Relaxed structures: Bi(0001) on TaN(110) (rock salt structure)

The metal film is strained to fit the substrate, and the learned potential PET-MAD placed it. DFT then relaxed the substrate's upper half and the film's two nearest planes, with the rest of the film rigid.

The substrate's slab alone (48 N and 48 Ta atoms), relaxed in r2SCAN+rVV10:
96
Lattice="0 4.387 0 -24.8169 0 0 0 0 31.001" pbc="T T F"
N -21.715 2.274 5.5
N -18.613 2.274 5.5
N -15.51 2.274 5.5
N -12.408 2.274 5.5
N -9.306 2.274 5.5
N -6.204 2.274 5.5
N -3.102 2.274 5.5
N 0 2.274 5.5
Ta -21.715 0.008 5.679
Ta -18.613 0.008 5.679
Ta -15.51 0.008 5.679
Ta -12.408 0.008 5.679
Ta -9.306 0.008 5.679
Ta -6.204 0.008 5.679
Ta -3.102 0.008 5.679
Ta 0 0.008 5.679
Ta -23.266 2.477 6.866
Ta -20.164 2.477 6.866
Ta -17.061 2.477 6.866
Ta -13.959 2.477 6.866
Ta -10.857 2.477 6.866
Ta -7.755 2.477 6.866
Ta -4.653 2.477 6.866
Ta -1.551 2.477 6.866
N -23.266 0.369 7.075
N -20.164 0.369 7.075
N -17.062 0.369 7.075
N -13.959 0.369 7.075
N -10.857 0.369 7.075
N -7.755 0.369 7.075
N -4.653 0.369 7.075
N -1.551 0.369 7.075
Ta -21.715 0 8.581
Ta -18.613 0 8.581
Ta -15.511 0 8.581
Ta -12.408 0 8.581
Ta -9.306 0 8.581
Ta -6.204 0 8.581
Ta -3.102 0 8.581
Ta 0 0 8.581
N -21.715 2.193 8.581
N -18.613 2.193 8.581
N -15.511 2.193 8.581
N -12.408 2.193 8.581
N -9.306 2.193 8.581
N -6.204 2.193 8.581
N -3.102 2.193 8.581
N 0 2.193 8.581
N -23.265 0.27 10.1
N -20.163 0.27 10.1
N -17.061 0.271 10.1
N -13.959 0.271 10.1
N -10.857 0.27 10.1
N -7.755 0.27 10.1
N -4.652 0.27 10.1
N -1.55 0.27 10.1
Ta -23.267 2.449 10.084
Ta -20.165 2.449 10.084
Ta -17.063 2.45 10.084
Ta -13.961 2.45 10.084
Ta -10.858 2.449 10.084
Ta -7.756 2.449 10.084
Ta -4.654 2.449 10.084
Ta -1.552 2.449 10.084
N -21.715 2.099 11.578
N -18.613 2.099 11.578
N -15.511 2.099 11.578
N -12.409 2.099 11.578
N -9.307 2.099 11.578
N -6.204 2.099 11.578
N -3.102 2.099 11.578
N 0 2.099 11.578
Ta -21.714 4.377 11.811
Ta -18.612 4.378 11.811
Ta -15.51 4.378 11.811
Ta -12.408 4.378 11.811
Ta -9.306 4.377 11.811
Ta -6.203 4.377 11.811
Ta -3.101 4.377 11.811
Ta 0.001 4.377 11.811
Ta -23.265 2.446 12.993
Ta -20.163 2.447 12.993
Ta -17.061 2.447 12.993
Ta -13.959 2.447 12.993
Ta -10.857 2.447 12.993
Ta -7.755 2.447 12.993
Ta -4.653 2.446 12.993
Ta -1.551 2.446 12.993
N -23.265 0.197 13.179
N -20.163 0.197 13.179
N -17.061 0.197 13.179
N -13.959 0.197 13.179
N -10.857 0.197 13.179
N -7.755 0.197 13.179
N -4.652 0.196 13.179
N -1.55 0.196 13.179

The strained film alone (36 Bi atoms), relaxed in r2SCAN+rVV10:
36
Lattice="0 4.387 0 -24.8169 0 0 0 0 31.001" pbc="T T F"
Bi -17.654 1.391 15.358
Bi -9.382 1.391 15.358
Bi -1.11 1.391 15.358
Bi -21.79 3.585 15.358
Bi -13.518 3.585 15.358
Bi -5.246 3.585 15.358
Bi -23.21 1.392 16.945
Bi -14.937 1.392 16.945
Bi -6.665 1.392 16.945
Bi -19.073 3.585 16.945
Bi -10.801 3.585 16.945
Bi -2.529 3.585 16.945
Bi -20.749 1.386 19.404
Bi -12.476 1.386 19.404
Bi -4.204 1.386 19.404
Bi -16.613 3.579 19.404
Bi -8.34 3.579 19.404
Bi -0.068 3.579 19.404
Bi -17.991 1.386 21.016
Bi -9.719 1.386 21.016
Bi -1.447 1.386 21.016
Bi -22.127 3.579 21.016
Bi -13.855 3.579 21.016
Bi -5.583 3.579 21.016
Bi -23.506 1.386 23.415
Bi -15.234 1.386 23.415
Bi -6.962 1.386 23.415
Bi -19.37 3.579 23.415
Bi -11.098 3.579 23.415
Bi -2.825 3.579 23.415
Bi -20.749 1.386 25.027
Bi -12.476 1.386 25.027
Bi -4.204 1.386 25.027
Bi -16.613 3.579 25.027
Bi -8.34 3.579 25.027
Bi -0.068 3.579 25.027
